Relaxed surfaces of HfSn2O6 (Pmma)

Miller indices refer to the conventional cell with roughly a = 6.8 Å, b = 3.2 Å, c = 20.3 Å. A slab's termination, or an adsorbate's site, needn't be the most stable one. Unless it was free, the lattice is the bulk crystal's, which may come from another functional.

A (100) slab (8 Hf, 48 O and 16 Sn atoms), relaxed in r2SCAN:
72
Lattice="3.2067 0 0 0 20.3146 0 0 0 27.7937" pbc="T T F"
O 1.603 18.575 7.341
O 1.603 5.142 7.43
O 1.603 11.868 7.457
Hf 0 18.643 8.461
O 0 0.437 8.624
Sn 0 5.091 8.59
Sn 0 11.852 8.62
O 0 2.974 8.683
O 0 7.223 8.736
O 0 9.729 8.722
O 0 13.981 8.731
O 0 16.494 8.705
Hf 1.603 1.715 8.986
Sn 1.603 8.472 9.007
Sn 1.603 15.232 9.01
O 1.603 18.625 10.003
O 1.603 5.084 10.052
O 1.603 11.855 10.072
O 1.603 1.693 10.924
O 1.603 8.484 10.998
O 1.603 15.227 11
Hf 1.603 18.605 11.981
Sn 1.603 5.108 12.07
Sn 1.603 11.85 12.095
O 0 3.768 12.172
O 0 6.427 12.187
O 0 10.531 12.199
O 0 13.173 12.202
O 0 17.267 12.181
O 0 19.94 12.152
Sn 0 8.479 12.338
Hf 0 1.698 12.37
Sn 0 15.222 12.351
O 1.603 1.686 13.599
O 1.603 8.472 13.61
O 1.603 15.227 13.627
O 1.603 5.087 14.167
O 1.603 11.843 14.184
O 1.603 18.628 14.194
Sn 0 5.093 15.442
Hf 0 18.616 15.423
Sn 0 11.836 15.455
O 0 0.375 15.642
O 0 3.048 15.612
O 0 7.141 15.591
O 0 9.783 15.595
O 0 13.887 15.607
O 0 16.546 15.621
Sn 1.603 8.465 15.699
Sn 1.603 15.207 15.724
Hf 1.603 1.71 15.813
O 1.603 5.088 16.794
O 1.603 11.83 16.795
O 1.603 18.622 16.87
O 1.603 8.459 17.721
O 1.603 15.231 17.742
O 1.603 1.69 17.791
Sn 1.603 5.083 18.784
Sn 1.603 11.843 18.787
Hf 1.603 18.6 18.808
O 0 3.82 19.089
O 0 6.333 19.063
O 0 10.586 19.072
O 0 13.091 19.057
O 0 17.341 19.11
Sn 0 8.462 19.174
Sn 0 15.223 19.204
O 0 19.877 19.17
Hf 0 1.672 19.333
O 1.603 8.447 20.336
O 1.603 15.173 20.364
O 1.603 1.739 20.453

A (001) slab (4 Hf, 24 O and 8 Sn atoms), relaxed in r2SCAN:
36
Lattice="3.2067 0 0 0 6.7727 0 0 0 34.5521" pbc="T T F"
O 0 1.693 7.424
Sn 1.603 1.693 8.587
O 1.603 3.825 8.66
O 1.603 6.334 8.66
Sn 0 5.08 8.931
O 0 1.693 10.04
O 0 5.08 10.921
Sn 0 1.693 12.07
O 1.603 0.363 12.155
O 1.603 3.023 12.155
Sn 1.603 5.08 12.258
O 0 5.08 13.542
O 0 1.693 14.159
Hf 1.603 1.693 15.476
O 1.603 3.762 15.591
O 1.603 6.397 15.591
Hf 0 5.08 15.655
O 0 1.693 16.831
O 0 5.08 17.721
Hf 0 1.693 18.897
O 1.603 0.376 18.961
O 1.603 3.011 18.961
Hf 1.603 5.08 19.076
O 0 5.08 20.393
O 0 1.693 21.01
Sn 1.603 1.693 22.294
O 1.603 3.75 22.397
O 1.603 6.409 22.397
Sn 0 5.08 22.482
O 0 1.693 23.631
O 0 5.08 24.512
Sn 0 1.693 25.621
O 1.603 0.439 25.892
O 1.603 2.948 25.892
Sn 1.603 5.08 25.966
O 0 5.08 27.128

A (201) slab (16 Hf, 96 O and 32 Sn atoms), relaxed in r2SCAN:
144
Lattice="3.2067 0 0 0 41.1898 0 0 0 31.5211" pbc="T T F"
O 1.603 1.202 7.334
O 0 6.017 7.941
Hf 0 1.375 8.44
O 0 3.486 8.381
Sn 1.603 4.868 8.356
O 1.603 35.622 8.564
O 0 40.474 8.971
O 1.603 12.036 9.182
O 0 37.977 9.441
Hf 1.603 39.288 9.524
O 1.603 28.988 9.689
Sn 0 35.878 9.696
O 1.603 1.553 9.991
O 0 33.788 10.192
O 1.603 5.133 10.389
Sn 0 11.872 10.357
O 0 9.789 10.599
O 0 31.308 10.584
O 1.603 22.324 10.679
Sn 1.603 32.601 10.657
Sn 0 29.195 10.833
O 1.603 36.103 11.144
O 0 7.331 11.177
Sn 1.603 8.603 11.204
O 0 27.103 11.287
O 1.603 39.589 11.448
Sn 0 5.25 11.691
O 1.603 12.046 11.736
O 0 24.614 11.672
Hf 0 22.454 11.795
Sn 1.603 25.915 11.765
Hf 1.603 1.876 11.919
O 0 3.248 11.921
O 1.603 15.501 11.916
O 0 0.619 12.334
O 0 20.392 12.31
O 1.603 29.423 12.267
O 1.603 32.902 12.628
O 0 17.888 12.742
O 1.603 5.611 12.947
Hf 1.603 19.184 12.863
Hf 0 39.792 12.87
O 0 37.732 13.025
O 1.603 8.983 13.138
Sn 0 15.787 13.06
Sn 1.603 36.395 13.136
O 1.603 22.729 13.309
O 0 35.119 13.474
O 0 13.739 13.595
Sn 1.603 12.493 13.749
O 1.603 26.247 13.728
Sn 0 33.121 13.949
O 0 11.179 14.009
O 1.603 2.259 14.118
O 0 31.077 14.145
O 1.603 40.022 14.087
Sn 1.603 29.762 14.26
Sn 0 9.201 14.493
O 1.603 16.118 14.478
O 0 28.475 14.583
O 0 7.184 14.754
O 1.603 19.518 14.774
Sn 1.603 5.876 15.044
O 0 4.555 15.116
Sn 0 26.481 15.061
O 0 24.434 15.225
O 1.603 33.338 15.203
O 1.603 36.774 15.202
Hf 0 2.467 15.321
Hf 1.603 23.089 15.256
O 0 21.791 15.637
O 1.603 9.451 15.721
O 1.603 12.815 15.801
O 0 0.475 15.884
Hf 0 19.798 16.201
O 1.603 26.681 16.319
O 1.603 30.117 16.318
O 0 39.022 16.296
Hf 1.603 40.366 16.265
O 0 17.711 16.405
Sn 1.603 16.389 16.477
Sn 0 36.974 16.46
O 1.603 2.747 16.747
O 0 15.082 16.768
O 0 34.981 16.938
O 1.603 6.147 17.043
Sn 0 13.064 17.029
Sn 1.603 33.693 17.261
O 1.603 20.007 17.403
O 1.603 23.434 17.434
O 0 32.378 17.376
O 0 11.086 17.512
Sn 0 30.334 17.573
Sn 1.603 9.772 17.772
O 1.603 37.208 17.793
O 0 8.526 17.926
O 0 28.336 18.047
O 1.603 40.726 18.212
O 1.603 13.282 18.383
Sn 1.603 27.06 18.385
Sn 0 6.479 18.462
O 0 25.723 18.497
O 1.603 16.655 18.574
Hf 1.603 3.081 18.658
Hf 0 23.663 18.651
O 0 4.377 18.78
O 1.603 30.554 18.894
O 0 1.873 19.211
O 0 21.646 19.187
O 1.603 34.032 19.254
O 1.603 6.765 19.605
O 0 19.018 19.601
Hf 1.603 20.39 19.602
Hf 0 41.002 19.726
O 1.603 10.219 19.785
Sn 0 17.016 19.83
Sn 1.603 37.54 19.756
O 0 38.841 19.849
O 1.603 23.866 20.073
O 0 36.352 20.234
Sn 1.603 13.662 20.317
O 0 14.934 20.344
O 1.603 27.352 20.378
Sn 0 34.26 20.688
O 1.603 41.131 20.842
O 0 12.476 20.922
Sn 1.603 30.854 20.864
O 0 32.147 20.937
O 1.603 17.132 21.132
Sn 0 10.393 21.165
O 0 29.667 21.329
O 1.603 20.712 21.53
Sn 0 27.577 21.826
O 1.603 34.467 21.832
Hf 1.603 24.167 21.997
O 0 25.478 22.08
O 1.603 10.229 22.339
O 0 22.982 22.55
O 1.603 27.833 22.957
O 0 18.779 23.14
Hf 0 20.89 23.081
Sn 1.603 17.397 23.165
O 0 16.249 23.58
O 1.603 21.063 24.187

A (101) slab (8 Hf, 48 O and 16 Sn atoms), relaxed in r2SCAN:
72
Lattice="3.2067 0 0 0 21.4138 0 0 0 28.7002" pbc="T T F"
O 0 5.46 7.393
O 1.603 0.608 7.585
O 1.603 11.657 7.711
Sn 1.603 4.401 7.997
O 0 3.039 8.249
Hf 0 0.967 8.647
Sn 0 11.682 8.897
O 0 9.658 9.453
O 0 20.398 9.516
O 1.603 15.502 9.886
O 1.603 5.007 9.957
O 1.603 1.396 10.144
Sn 1.603 8.579 10.232
O 1.603 12.068 10.231
Hf 1.603 19.308 10.236
O 0 17.992 10.33
O 0 7.313 10.391
Sn 0 15.975 10.966
Sn 0 5.336 11.223
O 0 3.389 11.763
O 0 14.03 11.814
Hf 1.603 2.041 11.99
O 1.603 9.256 12.082
O 1.603 19.903 12.092
Sn 1.603 12.825 12.151
O 1.603 16.502 12.328
O 1.603 5.889 12.406
O 0 0.853 12.594
O 0 11.563 12.606
Sn 0 9.686 13.387
Hf 0 20.378 13.453
O 0 7.729 13.944
O 0 18.363 13.993
O 1.603 2.767 14.089
O 1.603 13.443 14.136
Sn 1.603 17.067 14.261
Sn 1.603 6.489 14.439
O 1.603 10.113 14.564
O 1.603 20.789 14.611
O 0 5.193 14.707
O 0 15.826 14.756
Hf 0 3.178 15.248
Sn 0 13.87 15.314
O 0 1.289 16.107
O 0 11.993 16.094
O 1.603 17.667 16.294
O 1.603 7.054 16.372
Sn 1.603 10.73 16.549
O 1.603 3.653 16.609
O 1.603 14.3 16.619
Hf 1.603 0.101 16.71
O 0 9.525 16.886
O 0 20.167 16.938
Sn 0 18.22 17.477
Sn 0 7.58 17.734
O 0 16.243 18.309
O 0 5.564 18.37
Hf 1.603 4.248 18.464
O 1.603 11.488 18.469
Sn 1.603 14.977 18.468
O 1.603 0.746 18.557
O 1.603 18.549 18.744
O 1.603 8.054 18.814
O 0 3.158 19.184
O 0 13.898 19.247
Sn 0 11.874 19.804
Hf 0 1.175 20.053
O 0 20.517 20.451
Sn 1.603 19.155 20.703
O 1.603 11.899 20.99
O 1.603 1.534 21.115
O 0 18.096 21.307
